Relaxed structures: P3121 GeO2(10-10) on P21/m HfSe3(001)

3 cells of GeO2(10-10) on 4 of HfSe3(001), with [0001] along [100]; the film is strained by +0.7% and −4.9% in the plane and +2.4% along its normal. The learned potential PET-MAD placed the film on the substrate, for up to three pairs of terminations. DFT then relaxed up to 6 Å on each side of the interface, with the rest of the substrate held and the rest of the film rigid, and the same atoms of each slab alone.

The interface (45 Ge, 24 Hf, 90 O and 72 Se atoms), relaxed in r2SCAN+rVV10:
231
Lattice="0 5.3766 0 -14.8921 0 0 0 0 64" pbc="T T F"
Se -13.968 2.143 7.149
Se -10.245 2.143 7.149
Se -6.521 2.143 7.149
Se -2.799 2.143 7.149
Se -13.96 5.163 7.128
Se -10.237 5.163 7.128
Se -6.514 5.163 7.128
Se -2.791 5.163 7.128
Hf -12.102 0.96 8.749
Hf -8.38 0.96 8.749
Hf -4.657 0.96 8.749
Hf -0.933 0.96 8.749
Se -12.1 3.65 9.739
Se -8.377 3.65 9.739
Se -4.654 3.65 9.739
Se -0.93 3.65 9.739
Se -13.963 0.956 10.719
Se -10.239 0.956 10.719
Se -6.516 0.956 10.719
Se -2.793 0.956 10.719
Hf -13.961 3.645 11.706
Hf -10.238 3.645 11.706
Hf -6.515 3.645 11.706
Hf -2.792 3.645 11.706
Se -12.1 2.452 13.303
Se -8.377 2.452 13.303
Se -4.654 2.452 13.303
Se -0.931 2.452 13.303
Se -12.1 4.816 13.336
Se -8.377 4.816 13.336
Se -4.654 4.816 13.336
Se -0.931 4.816 13.336
Se -13.961 1.014 16.546
Se -10.238 1.014 16.546
Se -6.515 1.014 16.546
Se -2.792 1.014 16.546
Se -13.961 3.378 16.578
Se -10.238 3.378 16.578
Se -6.515 3.378 16.578
Se -2.792 3.378 16.578
Hf -12.1 2.184 18.176
Hf -8.377 2.184 18.176
Hf -4.654 2.184 18.176
Hf -0.931 2.184 18.176
Se -12.1 4.875 19.155
Se -8.377 4.875 19.155
Se -4.654 4.875 19.155
Se -0.931 4.875 19.155
Se -13.961 2.185 20.142
Se -10.238 2.185 20.142
Se -6.515 2.185 20.142
Se -2.792 2.185 20.142
Hf -13.961 4.876 21.121
Hf -10.238 4.876 21.121
Hf -6.515 4.876 21.121
Hf -2.792 4.876 21.121
Se -12.1 3.683 22.719
Se -8.377 3.683 22.719
Se -4.654 3.683 22.719
Se -0.931 3.683 22.719
Se -12.1 0.67 22.751
Se -8.377 0.67 22.751
Se -4.654 0.67 22.751
Se -0.931 0.67 22.751
Se -13.961 2.244 25.961
Se -10.238 2.244 25.961
Se -6.515 2.244 25.961
Se -2.792 2.244 25.961
Se -13.961 4.609 25.994
Se -10.238 4.609 25.994
Se -6.515 4.609 25.994
Se -2.792 4.609 25.994
Hf -12.1 3.415 27.591
Hf -8.377 3.415 27.591
Hf -4.654 3.415 27.591
Hf -0.931 3.415 27.591
Se -12.107 0.719 28.527
Se -8.46 0.729 28.5
Se -0.854 0.733 28.515
Se -4.652 0.723 28.59
Se -10.24 3.416 29.546
Se -13.962 3.417 29.554
Se -6.47 3.398 29.623
Se -2.838 3.404 29.629
Hf -6.706 0.685 30.424
Hf -2.61 0.696 30.442
Hf -10.323 0.731 30.549
Hf -13.879 0.731 30.565
Se -12.094 2.024 32.016
Se -8.405 1.882 32.112
Se -0.908 1.903 32.136
Se -8.364 4.907 32.138
Se -4.669 1.055 32.196
Se -0.96 4.925 32.165
Se -12.087 4.976 32.245
Se -4.697 4.629 33.752
O -11.878 2.58 34.434
O -2.728 1.507 34.934
O -8.121 3.358 35.002
O -13.079 0.037 35.147
O -10.39 0.267 35.132
O -7.588 0.568 35.236
O -0.932 3.879 35.181
Ge -11.847 1.295 35.525
Ge -4.19 0.715 35.563
O -5.36 2.07 35.626
Ge -8.922 4.861 35.612
Ge -7.132 2.132 35.828
Ge -1.535 2.374 35.925
Ge -14.586 4.979 35.905
O -0.323 1.19 36.311
O -4.129 4.998 36.961
O -11.988 1.974 37.227
O -14.187 3.958 37.232
O -2.522 2.613 37.339
O -9.176 4.546 37.296
O -7.379 2.285 37.549
Ge -12.745 3.366 38.007
Ge -3.212 4.007 38.132
Ge -8.012 3.746 38.282
O -11.67 4.684 38.464
O -6.681 4.843 38.526
O -1.852 5.018 38.529
O -13.629 3.057 39.487
O -3.936 3.168 39.513
O -8.812 3.236 39.715
O -14.377 0.382 39.843
O -4.452 0.409 39.809
O -9.472 0.467 39.771
Ge -11.119 5.277 40.021
Ge -6.103 5.31 40.088
Ge -1.135 5.311 40.077
Ge -13.561 1.743 40.572
Ge -8.597 1.743 40.572
Ge -3.633 1.743 40.572
O -11.909 1.273 40.815
O -6.945 1.273 40.815
O -1.981 1.273 40.815
O -11.24 3.946 41.14
O -6.276 3.946 41.14
O -1.312 3.946 41.14
O -14.193 2.163 42.136
O -9.229 2.163 42.136
O -4.264 2.163 42.136
Ge -10.252 3.526 42.504
Ge -5.288 3.526 42.504
Ge -0.324 3.526 42.504
O -14.183 4.882 42.868
O -9.219 4.882 42.868
O -4.255 4.882 42.868
O -11.243 3.111 43.868
O -6.279 3.111 43.868
O -1.315 3.111 43.868
O -11.909 0.407 44.189
O -6.944 0.407 44.189
O -1.98 0.407 44.189
Ge -13.56 5.312 44.434
Ge -8.596 5.312 44.434
Ge -3.631 5.312 44.434
Ge -11.079 1.743 44.941
Ge -6.115 1.743 44.941
Ge -1.151 1.743 44.941
O -14.391 1.273 45.184
O -9.427 1.273 45.184
O -4.463 1.273 45.184
O -13.722 3.946 45.509
O -8.758 3.946 45.509
O -3.794 3.946 45.509
O -11.71 2.163 46.504
O -6.747 2.163 46.504
O -1.782 2.163 46.504
Ge -12.734 3.526 46.873
Ge -7.77 3.526 46.873
Ge -2.806 3.526 46.873
O -11.701 4.882 47.237
O -6.737 4.882 47.237
O -1.773 4.882 47.237
O -13.725 3.111 48.236
O -8.761 3.111 48.236
O -3.797 3.111 48.236
O -14.39 0.407 48.557
O -9.427 0.407 48.557
O -4.462 0.407 48.557
Ge -11.078 5.312 48.802
Ge -6.114 5.312 48.802
Ge -1.149 5.312 48.802
Ge -13.561 1.743 49.309
Ge -8.597 1.743 49.309
Ge -3.633 1.743 49.309
O -11.909 1.273 49.552
O -6.945 1.273 49.552
O -1.981 1.273 49.552
O -11.24 3.946 49.878
O -6.276 3.946 49.878
O -1.312 3.946 49.878
O -14.191 2.162 50.874
O -9.227 2.162 50.874
O -4.263 2.162 50.874
Ge -10.286 3.493 51.251
Ge -5.322 3.493 51.251
Ge -0.358 3.493 51.251
O -14.244 4.849 51.705
O -9.28 4.849 51.705
O -4.316 4.849 51.705
O -11.387 3.033 52.518
O -6.423 3.033 52.518
O -1.459 3.033 52.518
O -11.972 0.332 53.242
O -7.008 0.332 53.242
O -2.044 0.332 53.242
Ge -13.672 5.318 53.274
Ge -8.709 5.318 53.274
Ge -3.744 5.318 53.274
Ge -11.17 1.803 53.735
Ge -6.206 1.803 53.735
Ge -1.242 1.803 53.735
O -14.466 1.35 53.909
O -9.502 1.35 53.909
O -4.538 1.35 53.909
O -13.836 3.974 54.389
O -8.872 3.974 54.389
O -3.908 3.974 54.389
O -11.706 2.381 55.287
O -6.741 2.381 55.287
O -1.777 2.381 55.287
Ge -12.671 3.765 55.692
Ge -7.707 3.765 55.692
Ge -2.743 3.765 55.692
O -12.504 4.721 56.986
O -7.54 4.721 56.986
O -2.576 4.721 56.986

The strained slab of P3121 GeO2(10-10) alone (45 Ge and 90 O atoms), relaxed in r2SCAN+rVV10:
135
Lattice="0 5.3766 0 -14.8921 0 0 0 0 35.84" pbc="T T F"
O -10.252 2.76 6.84
O -9.741 5.197 6.776
O -7.615 2.376 6.911
Ge -10.718 1.157 7.092
O -2.888 3.584 7.078
O -12.413 0.828 7.237
O -2.345 0.741 7.264
O -5.043 0.848 7.324
Ge -8.703 3.763 7.426
O -7.31 4.913 7.683
Ge -3.703 5.108 7.691
O -0.143 2.18 7.755
Ge -6.73 1.177 7.875
Ge -1.93 2.312 7.87
Ge -13.671 1.295 8.437
O -9.085 3.56 9.127
O -14.069 5.121 9.206
O -12.749 2.505 9.315
O -4.15 4.604 9.303
O -6.744 1.94 9.52
O -2.3 2.349 9.586
Ge -7.708 3.294 10.165
Ge -13.195 3.944 10.233
Ge -3.062 3.734 10.337
O -6.715 4.676 10.603
O -11.741 4.836 10.627
O -1.758 4.85 10.658
O -8.661 3.053 11.619
O -13.877 3.161 11.671
O -3.896 3.152 11.731
O -14.404 0.389 11.944
O -9.459 0.387 11.934
O -4.508 0.406 11.934
Ge -11.098 5.274 12.184
Ge -6.167 5.26 12.154
Ge -1.167 5.288 12.214
Ge -13.584 1.72 12.696
Ge -8.62 1.72 12.696
Ge -3.656 1.72 12.696
O -11.932 1.25 12.938
O -6.968 1.25 12.938
O -2.004 1.25 12.938
O -11.264 3.924 13.264
O -6.3 3.924 13.264
O -1.336 3.924 13.264
O -14.216 2.141 14.259
O -9.252 2.141 14.259
O -4.288 2.141 14.259
Ge -10.276 3.503 14.627
Ge -5.312 3.503 14.627
Ge -0.348 3.503 14.627
O -14.207 4.86 14.992
O -9.242 4.86 14.992
O -4.279 4.86 14.992
O -11.267 3.088 15.991
O -6.303 3.088 15.991
O -1.338 3.088 15.991
O -11.932 0.384 16.312
O -6.968 0.384 16.312
O -2.004 0.384 16.312
Ge -13.583 5.29 16.557
Ge -8.619 5.29 16.557
Ge -3.655 5.29 16.557
Ge -11.102 1.72 17.064
Ge -6.138 1.72 17.064
Ge -1.174 1.72 17.064
O -14.414 1.25 17.307
O -9.45 1.25 17.307
O -4.486 1.25 17.307
O -13.746 3.924 17.632
O -8.782 3.924 17.632
O -3.818 3.924 17.632
O -11.734 2.141 18.628
O -6.77 2.141 18.628
O -1.806 2.141 18.628
Ge -12.758 3.503 18.996
Ge -7.794 3.503 18.996
Ge -2.83 3.503 18.996
O -11.725 4.86 19.361
O -6.761 4.86 19.361
O -1.796 4.86 19.361
O -13.748 3.088 20.36
O -8.784 3.088 20.36
O -3.82 3.088 20.36
O -14.414 0.384 20.681
O -9.45 0.384 20.681
O -4.486 0.384 20.681
Ge -11.101 5.29 20.925
Ge -6.137 5.29 20.925
Ge -1.173 5.29 20.925
Ge -13.584 1.72 21.433
Ge -8.62 1.72 21.433
Ge -3.656 1.72 21.433
O -11.932 1.25 21.676
O -6.968 1.25 21.676
O -2.004 1.25 21.676
O -11.264 3.924 22.001
O -6.3 3.924 22.001
O -1.336 3.924 22.001
O -14.215 2.139 22.997
O -9.251 2.139 22.997
O -4.287 2.139 22.997
Ge -10.309 3.47 23.375
Ge -5.345 3.47 23.375
Ge -0.381 3.47 23.375
O -14.268 4.827 23.828
O -9.303 4.827 23.828
O -4.339 4.827 23.828
O -11.411 3.01 24.641
O -6.447 3.01 24.641
O -1.483 3.01 24.641
O -11.995 0.309 25.366
O -7.031 0.309 25.366
O -2.067 0.309 25.366
Ge -13.696 5.296 25.397
Ge -8.732 5.296 25.397
Ge -3.768 5.296 25.397
Ge -11.194 1.781 25.859
Ge -6.23 1.781 25.859
Ge -1.266 1.781 25.859
O -14.49 1.327 26.032
O -9.526 1.327 26.032
O -4.562 1.327 26.032
O -13.859 3.952 26.512
O -8.895 3.952 26.512
O -3.931 3.952 26.512
O -11.729 2.359 27.41
O -6.765 2.359 27.41
O -1.801 2.359 27.41
Ge -12.695 3.742 27.815
Ge -7.731 3.742 27.815
Ge -2.767 3.742 27.815
O -12.528 4.698 29.11
O -7.564 4.698 29.11
O -2.6 4.698 29.11

The interface (45 Ge, 24 Hf, 90 O and 72 Se atoms), relaxed in r2SCAN+rVV10:
231
Lattice="0 5.3766 0 -14.8921 0 0 0 0 61.44" pbc="T T F"
Se -13.968 2.143 6.777
Se -10.245 2.143 6.777
Se -6.521 2.143 6.777
Se -2.799 2.143 6.777
Se -13.96 5.163 6.756
Se -10.237 5.163 6.756
Se -6.514 5.163 6.756
Se -2.791 5.163 6.756
Hf -12.102 0.96 8.377
Hf -8.38 0.96 8.377
Hf -4.657 0.96 8.377
Hf -0.933 0.96 8.377
Se -12.1 3.65 9.367
Se -8.377 3.65 9.367
Se -4.654 3.65 9.367
Se -0.93 3.65 9.367
Se -13.963 0.956 10.347
Se -10.239 0.956 10.347
Se -6.516 0.956 10.347
Se -2.793 0.956 10.347
Hf -13.961 3.645 11.334
Hf -10.238 3.645 11.334
Hf -6.515 3.645 11.334
Hf -2.792 3.645 11.334
Se -12.1 2.452 12.932
Se -8.377 2.452 12.932
Se -4.654 2.452 12.932
Se -0.931 2.452 12.932
Se -12.1 4.816 12.964
Se -8.377 4.816 12.964
Se -4.654 4.816 12.964
Se -0.931 4.816 12.964
Se -13.961 1.014 16.175
Se -10.238 1.014 16.175
Se -6.515 1.014 16.175
Se -2.792 1.014 16.175
Se -13.961 3.378 16.207
Se -10.238 3.378 16.207
Se -6.515 3.378 16.207
Se -2.792 3.378 16.207
Hf -12.1 2.184 17.804
Hf -8.377 2.184 17.804
Hf -4.654 2.184 17.804
Hf -0.931 2.184 17.804
Se -12.1 4.875 18.783
Se -8.377 4.875 18.783
Se -4.654 4.875 18.783
Se -0.931 4.875 18.783
Se -13.961 2.185 19.771
Se -10.238 2.185 19.771
Se -6.515 2.185 19.771
Se -2.792 2.185 19.771
Hf -13.961 4.876 20.75
Hf -10.238 4.876 20.75
Hf -6.515 4.876 20.75
Hf -2.792 4.876 20.75
Se -12.1 3.683 22.347
Se -8.377 3.683 22.347
Se -4.654 3.683 22.347
Se -0.931 3.683 22.347
Se -12.1 0.67 22.379
Se -8.377 0.67 22.379
Se -4.654 0.67 22.379
Se -0.931 0.67 22.379
Se -13.961 2.244 25.59
Se -10.238 2.244 25.59
Se -6.515 2.244 25.59
Se -2.792 2.244 25.59
Se -13.961 4.609 25.622
Se -10.238 4.609 25.622
Se -6.515 4.609 25.622
Se -2.792 4.609 25.622
Hf -12.1 3.415 27.22
Hf -8.377 3.415 27.22
Hf -4.654 3.415 27.22
Hf -0.931 3.415 27.22
Se -12.113 0.73 28.205
Se -8.38 0.727 28.182
Se -4.64 0.723 28.198
Se -0.928 0.727 28.219
Se -13.962 3.414 29.197
Se -10.24 3.414 29.18
Se -6.514 3.411 29.176
Se -2.79 3.411 29.194
Hf -6.517 0.72 30.143
Hf -13.96 0.728 30.194
Hf -10.236 0.729 30.154
Hf -2.793 0.719 30.185
Se -8.361 1.902 31.746
Se -4.671 1.915 31.746
Se -8.381 4.914 31.738
Se -12.082 1.889 31.825
Se -0.945 1.904 31.822
Se -12.081 4.903 31.76
Se -4.676 4.93 31.802
Se -0.923 4.917 31.824
O -13.266 0.64 34.708
O -3.262 0.663 34.72
O -13.916 3.321 34.666
O -8.961 3.334 34.71
O -3.928 3.335 34.671
O -8.277 0.668 34.773
Ge -13.165 2.106 35.644
Ge -14.08 4.766 35.601
Ge -9.118 4.791 35.625
Ge -4.104 4.79 35.585
Ge -8.206 2.138 35.71
Ge -3.202 2.124 35.67
O -5.747 5.246 35.913
O -10.754 5.242 35.978
O -0.818 5.229 35.97
O -11.545 2.493 36.119
O -6.573 2.501 36.151
O -1.585 2.501 36.158
Ge -5.748 1.245 37.029
Ge -0.785 1.248 37.062
Ge -10.744 1.269 37.063
O -14.011 1.74 37.175
O -9.08 1.757 37.218
O -4.088 1.753 37.173
O -13.369 4.357 37.162
O -8.398 4.357 37.174
O -3.436 4.372 37.165
O -11.444 0.718 38.542
O -6.447 0.701 38.515
O -1.489 0.709 38.545
Ge -12.525 4.71 38.624
Ge -7.55 4.713 38.632
Ge -2.589 4.713 38.628
O -11.521 3.327 38.966
O -6.565 3.319 38.971
O -1.599 3.322 38.969
O -13.582 5.048 39.97
O -8.618 5.048 39.97
O -3.654 5.048 39.97
O -14.248 2.376 40.291
O -9.284 2.376 40.291
O -4.32 2.376 40.291
Ge -10.935 2.847 40.536
Ge -5.971 2.847 40.536
Ge -1.007 2.847 40.536
Ge -13.418 1.039 41.043
Ge -8.454 1.039 41.043
Ge -3.49 1.039 41.043
O -11.766 1.509 41.286
O -6.802 1.509 41.286
O -1.838 1.509 41.286
O -11.098 4.213 41.612
O -6.134 4.213 41.612
O -1.17 4.213 41.612
O -14.05 0.619 42.607
O -9.086 0.619 42.607
O -4.122 0.619 42.607
Ge -10.11 4.633 42.975
Ge -5.145 4.633 42.975
Ge -0.181 4.633 42.975
O -14.04 3.277 43.34
O -9.076 3.277 43.34
O -4.112 3.277 43.34
O -11.1 5.048 44.339
O -6.136 5.048 44.339
O -1.172 5.048 44.339
O -11.766 2.376 44.66
O -6.802 2.376 44.66
O -1.838 2.376 44.66
Ge -13.417 2.847 44.905
Ge -8.453 2.847 44.905
Ge -3.489 2.847 44.905
Ge -10.936 1.039 45.412
Ge -5.972 1.039 45.412
Ge -1.008 1.039 45.412
O -14.248 1.509 45.655
O -9.284 1.509 45.655
O -4.32 1.509 45.655
O -13.58 4.213 45.98
O -8.616 4.213 45.98
O -3.652 4.213 45.98
O -11.568 0.619 46.976
O -6.604 0.619 46.976
O -1.64 0.619 46.976
Ge -12.591 4.633 47.344
Ge -7.627 4.633 47.344
Ge -2.663 4.633 47.344
O -11.558 3.277 47.709
O -6.594 3.277 47.709
O -1.63 3.277 47.709
O -13.582 5.048 48.708
O -8.618 5.048 48.708
O -3.654 5.048 48.708
O -14.248 2.376 49.029
O -9.284 2.376 49.029
O -4.32 2.376 49.029
Ge -10.935 2.847 49.273
Ge -5.971 2.847 49.273
Ge -1.007 2.847 49.273
Ge -13.433 1.017 49.771
Ge -8.469 1.017 49.771
Ge -3.505 1.017 49.771
O -11.789 1.505 50.002
O -6.825 1.505 50.002
O -1.861 1.505 50.002
O -11.12 4.19 50.405
O -6.156 4.19 50.405
O -1.192 4.19 50.405
O -14.006 0.435 51.282
O -9.042 0.435 51.282
O -4.078 0.435 51.282
Ge -10.242 4.676 51.881
Ge -5.278 4.676 51.881
Ge -0.314 4.676 51.881
O -14.834 2.79 52.258
O -9.87 2.79 52.258
O -4.905 2.79 52.258
O -11.532 0.289 52.655
O -6.567 0.289 52.655
O -1.603 0.289 52.655
Ge -10.933 1.718 53.368
Ge -5.969 1.718 53.368
Ge -1.005 1.718 53.368
O -14.295 4.795 53.62
O -9.331 4.795 53.62
O -4.367 4.795 53.62
O -12.121 2.912 53.839
O -7.157 2.912 53.839
O -2.193 2.912 53.839
Ge -13.8 3.184 53.8
Ge -8.836 3.184 53.8
Ge -3.872 3.184 53.8
O -14.714 1.959 54.669
O -9.75 1.959 54.669
O -4.786 1.959 54.669

The strained slab of P3121 GeO2(10-10) alone (45 Ge and 90 O atoms), relaxed in r2SCAN+rVV10:
135
Lattice="0 5.3766 0 -14.8921 0 0 0 0 33.6" pbc="T T F"
O -13.257 0.627 6.843
O -8.292 0.627 6.843
O -3.328 0.627 6.843
O -13.907 3.306 6.804
O -8.943 3.306 6.804
O -3.979 3.307 6.804
Ge -14.068 4.753 7.735
Ge -9.104 4.752 7.734
Ge -4.14 4.753 7.734
Ge -13.171 2.088 7.788
Ge -8.207 2.088 7.788
Ge -3.243 2.088 7.788
O -10.742 5.201 8.093
O -5.778 5.201 8.093
O -0.814 5.201 8.093
O -11.548 2.46 8.263
O -6.584 2.46 8.262
O -1.62 2.46 8.262
Ge -10.735 1.225 9.177
Ge -5.771 1.225 9.177
Ge -0.807 1.225 9.177
O -14.038 1.731 9.307
O -9.074 1.73 9.307
O -4.109 1.731 9.307
O -13.36 4.347 9.297
O -8.396 4.347 9.297
O -3.432 4.347 9.297
O -11.43 0.692 10.667
O -6.466 0.692 10.667
O -1.502 0.692 10.667
Ge -12.52 4.691 10.762
Ge -7.556 4.691 10.762
Ge -2.592 4.691 10.762
O -11.526 3.303 11.105
O -6.562 3.303 11.105
O -1.598 3.303 11.104
O -13.582 5.026 12.106
O -8.618 5.026 12.106
O -3.654 5.026 12.106
O -14.248 2.354 12.427
O -9.284 2.354 12.427
O -4.32 2.354 12.427
Ge -10.935 2.825 12.671
Ge -5.971 2.825 12.671
Ge -1.007 2.825 12.671
Ge -13.418 1.018 13.179
Ge -8.454 1.018 13.179
Ge -3.49 1.018 13.179
O -11.766 1.487 13.422
O -6.802 1.487 13.422
O -1.838 1.487 13.422
O -11.098 4.191 13.747
O -6.134 4.191 13.747
O -1.17 4.191 13.747
O -14.05 0.597 14.742
O -9.086 0.597 14.742
O -4.122 0.597 14.742
Ge -10.109 4.611 15.111
Ge -5.145 4.611 15.111
Ge -0.181 4.611 15.111
O -14.04 3.255 15.475
O -9.076 3.255 15.475
O -4.112 3.255 15.475
O -11.1 5.026 16.474
O -6.136 5.026 16.474
O -1.172 5.026 16.474
O -11.766 2.354 16.796
O -6.802 2.354 16.796
O -1.838 2.354 16.796
Ge -13.417 2.825 17.04
Ge -8.453 2.825 17.04
Ge -3.489 2.825 17.04
Ge -10.936 1.018 17.548
Ge -5.972 1.018 17.548
Ge -1.008 1.018 17.548
O -14.248 1.487 17.79
O -9.284 1.487 17.79
O -4.32 1.487 17.79
O -13.58 4.191 18.116
O -8.616 4.191 18.116
O -3.652 4.191 18.116
O -11.568 0.597 19.111
O -6.604 0.597 19.111
O -1.64 0.597 19.111
Ge -12.591 4.611 19.479
Ge -7.627 4.611 19.479
Ge -2.663 4.611 19.479
O -11.558 3.255 19.844
O -6.594 3.255 19.844
O -1.63 3.255 19.844
O -13.582 5.026 20.843
O -8.618 5.026 20.843
O -3.654 5.026 20.843
O -14.248 2.354 21.164
O -9.284 2.354 21.164
O -4.32 2.354 21.164
Ge -10.935 2.825 21.409
Ge -5.971 2.825 21.409
Ge -1.007 2.825 21.409
Ge -13.433 0.996 21.907
Ge -8.469 0.996 21.907
Ge -3.505 0.996 21.907
O -11.789 1.483 22.138
O -6.825 1.483 22.138
O -1.861 1.483 22.138
O -11.12 4.168 22.541
O -6.155 4.168 22.541
O -1.192 4.168 22.541
O -14.006 0.413 23.417
O -9.042 0.413 23.417
O -4.078 0.413 23.417
Ge -10.242 4.654 24.016
Ge -5.278 4.654 24.016
Ge -0.314 4.654 24.016
O -14.834 2.768 24.394
O -9.87 2.768 24.394
O -4.905 2.768 24.394
O -11.531 0.267 24.791
O -6.567 0.267 24.791
O -1.603 0.267 24.791
Ge -10.933 1.697 25.503
Ge -5.969 1.697 25.503
Ge -1.005 1.697 25.503
O -14.294 4.774 25.756
O -9.331 4.774 25.756
O -4.366 4.774 25.756
Ge -13.8 3.162 25.935
Ge -8.835 3.162 25.935
Ge -3.871 3.162 25.935
O -12.121 2.89 25.974
O -7.157 2.89 25.974
O -2.193 2.89 25.974
O -14.714 1.938 26.805
O -9.75 1.938 26.805
O -4.786 1.938 26.805
